Relaxed point defects in SnGe3O8 (Immm)

Each is one defect in a periodic cell, named by the atoms that it adds and removes. Nearby atoms may have rearranged, and its site needn't be the most stable one. Unless it was free, the lattice is the bulk crystal's, which may come from another functional.

Ga in place of one Sn atom (GaGe24O64Sn7, charge +1), loosely relaxed in r2SCAN:
96
Lattice="5.9144 6.3218 -6.4235 5.9144 6.3218 6.4235 5.9144 -6.3218 -6.4235" pbc="T T T"
O 10.461 1.859 -9.703
Sn 8.853 -3.161 -9.616
O 13.259 1.932 -9.556
Ge 11.844 3.173 -9.609
Ge 10.199 0.018 -9.499
O 11.83 0.01 -8.628
O 8.793 0.011 -8.35
O 8.878 3.116 -7.636
O 11.832 3.139 -7.648
O 14.797 3.18 -7.593
O 10.232 -1.283 -6.503
O 10.268 1.239 -6.464
O 7.428 5.037 -6.501
O 10.277 5.017 -6.46
O 7.476 -1.237 -6.403
Sn 5.888 0.007 -6.393
Ge 8.858 0.015 -6.356
O 7.475 1.267 -6.385
Ge 10.342 3.136 -6.435
Ge 7.399 3.155 -6.441
Ge 13.326 3.154 -6.412
O 13.422 5.059 -6.405
Ge 8.867 6.196 -6.403
Sn 11.835 6.313 -6.413
Ge 7.36 -3.073 -6.348
O 16.2 5.043 -6.341
O 5.899 -3.105 -5.159
O 8.853 -3.143 -5.206
O 5.908 3.136 -5.195
O 8.877 3.169 -5.247
O 11.828 3.155 -5.208
O 6.499 6.817 -4.932
O 5.899 0.016 -4.378
O 8.877 0.002 -4.428
O 8.968 6.256 -4.435
O 11.829 6.311 -4.402
O 14.769 6.333 -4.392
O 4.519 4.481 -3.269
O 7.274 4.485 -3.311
Ge 7.493 6.378 -3.262
Sn 8.89 -3.108 -3.177
O 4.526 -1.898 -3.167
O 7.297 -1.868 -3.196
Ge 4.439 0.009 -3.183
Ge 7.373 0.024 -3.188
Ge 10.376 0.022 -3.224
O 4.519 1.92 -3.189
O 7.303 1.923 -3.209
O 10.432 1.906 -3.231
O 13.204 1.889 -3.243
Ge 11.829 3.142 -3.216
Ge 5.911 3.174 -3.233
Sn 8.868 3.202 -3.228
O 10.471 4.421 -3.173
O 13.205 4.428 -3.177
Ge 10.397 6.324 -3.19
Ge 13.252 6.325 -3.203
O 10.437 8.224 -3.219
O 13.21 8.216 -3.219
Ge 11.829 9.474 -3.209
O 2.917 0.034 -1.958
O 5.906 0.028 -2
O 8.884 -0.007 -1.995
O 11.838 0.037 -2.041
O 8.893 6.31 -1.997
O 11.828 6.342 -1.991
O 8.867 3.131 -1.211
O 11.854 3.113 -1.183
O 5.892 3.163 -1.241
O 11.815 9.466 -1.22
O 2.868 3.033 -1.148
Sn 5.916 6.287 -0.059
Ge 8.915 0.001 -0.001
O 4.294 1.222 0.022
O 10.333 1.192 -0.009
O 7.499 1.252 0.005
Ge 4.395 3.118 0.009
Ge 7.402 3.135 -0.017
Ge 10.336 3.084 -0.006
O 7.482 5.035 -0.045
O 10.251 5.029 -0.009
Ge 8.873 6.298 0.005
O 7.478 7.56 -0.041
O 10.233 7.58 0.008
Ge 10.332 9.478 0.026
O 1.433 1.139 0.391
O 5.9 3.145 1.202
O 8.87 3.137 1.18
O 8.858 9.452 1.215
O 5.907 6.314 1.974
O 8.869 6.304 2.006
Sn 8.872 3.16 3.192
O 4.555 4.444 3.213
O 7.294 4.421 3.202
Ge 7.363 6.315 3.188
Ga 5.833 6.124 6.191

Ga in place of one Sn atom (GaGe63O168Sn20, charge -1), relaxed in r2SCAN:
252
Lattice="-5.9144 0 -12.8471 0 12.6437 6.4235 14.7861 -3.1609 -3.2118" pbc="T T T"
Ge 8.869 0.005 -12.858
O 1.562 -1.262 -12.844
O 4.335 -1.263 -12.842
O 7.489 -1.257 -12.846
Ge -3.028 0.001 -12.845
Sn -0.025 0 -12.842
Ge 2.947 0 -12.845
Sn 5.91 -0.001 -12.848
O 1.561 1.263 -12.845
O 4.335 1.265 -12.844
O 7.482 1.27 -12.839
O 8.871 3.166 -11.652
O -0.003 3.158 -11.624
O 2.954 3.16 -11.65
O 5.911 3.165 -11.626
O -2.959 0.001 -10.854
O 2.952 0.004 -10.85
O 8.871 0.005 -10.856
O 8.873 6.298 -10.861
O -0.007 0.002 -10.823
O 5.911 0.008 -10.829
O 5.917 6.331 -10.832
O 7.298 -1.889 -9.635
O 10.446 -1.89 -9.632
Ge -1.475 0.001 -9.625
Ge 1.457 0.002 -9.626
Ge 4.448 0.006 -9.633
Ge 7.379 0.011 -9.637
Ge 10.362 0.011 -9.636
O -4.536 1.904 -9.635
O -1.384 1.899 -9.629
O 1.383 1.899 -9.631
O 4.531 1.903 -9.632
O 7.304 1.909 -9.634
O 10.438 1.91 -9.636
Sn -2.959 3.16 -9.635
Ge -0.002 3.163 -9.632
Sn 2.958 3.165 -9.633
Ge 5.918 3.174 -9.635
Sn 8.871 3.196 -9.635
O -4.528 4.431 -9.627
O -1.384 4.428 -9.635
O 1.384 4.43 -9.635
O 4.53 4.434 -9.633
O 7.29 4.445 -9.632
Ge -4.45 6.322 -9.635
Ge -1.462 6.324 -9.636
Ge 1.468 6.327 -9.636
Ge 4.46 6.335 -9.637
Ge 7.391 6.374 -9.637
O 4.556 8.223 -9.637
O 7.365 8.243 -9.638
O -2.969 0.002 -8.419
O -0.003 0.002 -8.428
O 2.956 0.002 -8.408
O 5.914 0.006 -8.439
O 8.87 0.006 -8.414
O -2.954 6.328 -8.416
O 0.003 6.326 -8.441
O 2.96 6.328 -8.415
O 5.918 6.334 -8.44
O 8.872 6.301 -8.41
O 8.872 9.481 -7.667
O -2.958 3.168 -7.617
O 0 3.166 -7.642
O 2.955 3.162 -7.616
O 5.912 3.162 -7.641
O 8.871 3.161 -7.616
O -2.958 9.493 -7.62
O 0.001 9.488 -7.646
O 2.961 9.486 -7.62
O 5.916 9.483 -7.646
Ge 7.431 9.485 -6.473
Ge 10.313 9.484 -6.471
O 4.341 -1.268 -6.421
O 7.489 -1.265 -6.426
O 10.254 -1.264 -6.429
Ge -2.957 0.001 -6.424
Sn -0.002 -0.004 -6.405
Ge 2.954 -0.002 -6.406
Sn 5.913 -0.001 -6.422
Ge 8.873 0.001 -6.424
Sn 11.829 -0.002 -6.421
O -1.572 1.267 -6.425
O 1.571 1.265 -6.42
O 4.339 1.265 -6.417
O 7.486 1.265 -6.42
O 10.256 1.266 -6.421
Ge -1.496 3.164 -6.421
Ge 1.491 3.162 -6.419
Ge 4.42 3.162 -6.42
Ge 7.407 3.162 -6.422
Ge 10.336 3.162 -6.423
O -1.577 5.064 -6.425
O 1.573 5.06 -6.426
O 4.341 5.059 -6.424
O 7.485 5.054 -6.417
O 10.258 5.054 -6.417
Ge -2.963 6.335 -6.424
Sn -0.002 6.326 -6.424
Ge 2.958 6.325 -6.425
Sn 5.915 6.326 -6.427
Ge 8.872 6.321 -6.436
O -4.333 7.607 -6.422
O -1.573 7.596 -6.423
O 1.573 7.591 -6.425
O 4.34 7.588 -6.421
O 7.491 7.582 -6.419
O 10.252 7.582 -6.418
Ge -4.432 9.535 -6.424
Ge -1.499 9.496 -6.424
Ge 1.494 9.488 -6.426
Ge 4.429 9.485 -6.424
O -4.408 11.404 -6.424
O -1.598 11.384 -6.422
O -2.96 3.169 -5.228
O -0.002 3.167 -5.201
O 2.957 3.165 -5.226
O 5.913 3.159 -5.201
O 8.871 3.158 -5.226
O 11.829 3.158 -5.203
O -2.959 9.495 -5.228
O 0 9.489 -5.203
O 2.957 9.486 -5.228
O 5.924 9.486 -5.213
O 8.871 9.486 -5.244
O 0 -0.002 -4.391
O 2.947 -0.002 -4.421
O 5.914 -0.002 -4.406
O 8.871 -0.005 -4.432
O 11.83 -0.011 -4.407
O -2.958 6.326 -4.432
O 0 6.326 -4.409
O 2.958 6.324 -4.434
O 5.914 6.319 -4.409
O 8.873 6.317 -4.433
O 11.831 6.315 -4.407
O 10.47 -1.901 -3.213
O 13.28 -1.92 -3.21
Ge 13.303 -0.051 -3.211
Ge -1.442 -0.001 -3.164
Ge 1.44 -0.001 -3.162
Ge 4.442 -0.001 -3.211
Ge 7.377 -0.004 -3.208
Ge 10.37 -0.012 -3.211
O -1.381 1.902 -3.215
O 1.38 1.901 -3.215
O 4.531 1.895 -3.214
O 7.298 1.893 -3.21
O 10.444 1.888 -3.211
O 13.205 1.877 -3.213
Ge 11.834 3.149 -3.211
Ge -0.001 3.163 -3.198
Sn 2.956 3.158 -3.207
Ge 5.913 3.159 -3.21
Sn 8.873 3.158 -3.211
O -1.386 4.43 -3.218
O 1.386 4.43 -3.218
O 4.53 4.425 -3.21
O 7.298 4.424 -3.209
O 10.448 4.42 -3.21
Ge -1.465 6.321 -3.212
Ge 1.464 6.321 -3.213
Ge 4.451 6.321 -3.215
Ge 7.381 6.322 -3.216
Ge 10.367 6.319 -3.214
O -1.385 8.218 -3.214
O 1.385 8.218 -3.215
O 4.532 8.219 -3.217
O 7.3 8.219 -3.215
O 10.444 8.217 -3.21
Sn -2.957 9.486 -3.213
Ge -0.002 9.483 -3.211
Sn 2.958 9.485 -3.213
Ge 5.917 9.486 -3.229
Sn 8.873 9.488 -3.23
O -1.383 10.748 -3.206
O 1.383 10.749 -3.208
O 4.531 10.752 -3.214
O -0.001 0.002 -1.967
O 2.955 0 -1.988
O 5.91 -0.002 -2.014
O 8.87 -0.004 -1.989
O 11.829 -0.009 -2.015
O 0.001 6.323 -2.018
O 2.96 6.322 -1.994
O 5.916 6.322 -2.019
O 8.871 6.317 -1.993
O 11.829 6.316 -2.017
O 2.954 3.15 -1.194
O -0.001 3.183 -1.225
O 5.911 3.156 -1.219
O 8.868 3.158 -1.194
O 11.825 3.155 -1.219
O 0.002 9.478 -1.221
O 2.957 9.478 -1.196
O 5.916 9.482 -1.227
O 8.874 9.482 -1.206
O 11.84 9.482 -1.216
Ga 0 0.001 0
O 1.506 1.241 0.003
O 4.316 1.261 0.002
Ge 1.48 3.11 0.002
Ge 4.412 3.149 0.002
Ge 7.403 3.157 0.002
Ge 10.334 3.16 0.001
Ge 13.321 3.161 0
O 1.582 5.038 -0.002
O 4.342 5.05 -0.002
O 7.487 5.054 0.001
O 10.256 5.056 0
O 13.4 5.053 -0.007
Sn 0 6.288 0.001
Ge 2.953 6.31 0
Sn 5.913 6.319 -0.002
Ge 8.873 6.321 -0.002
Sn 11.83 6.324 0
O -1.566 7.574 0.001
O 1.568 7.574 -0.001
O 4.34 7.581 -0.002
O 7.489 7.584 -0.004
O 10.255 7.585 -0.006
O 13.407 7.58 -0.002
Ge -1.491 9.473 0.001
Ge 1.492 9.473 0.002
Ge 4.424 9.478 -0.002
Ge 7.414 9.482 -0.008
Ge 10.346 9.482 -0.01
O -1.574 11.374 -0.003
O 1.573 11.373 0.001
O -0.002 3.187 1.226
O 2.954 3.153 1.198
O 0 9.478 1.221
O 2.96 9.476 1.194
O 5.92 9.48 1.216
O 8.878 9.481 1.188
O 11.83 9.483 1.219
O 0 6.318 2.017
O 2.96 6.319 1.991
O 5.918 6.324 2.015
O 8.874 6.326 1.989
O 1.389 8.214 3.204
O 4.537 8.219 3.209
O 7.31 8.221 3.21
Ge 0.002 9.479 3.223
Sn 2.961 9.485 3.213
Ge 5.924 9.483 3.21
Sn 8.896 9.484 3.207
Ge 11.9 9.483 3.209
O 1.383 10.741 3.21
O 4.537 10.746 3.207
O 7.309 10.745 3.21
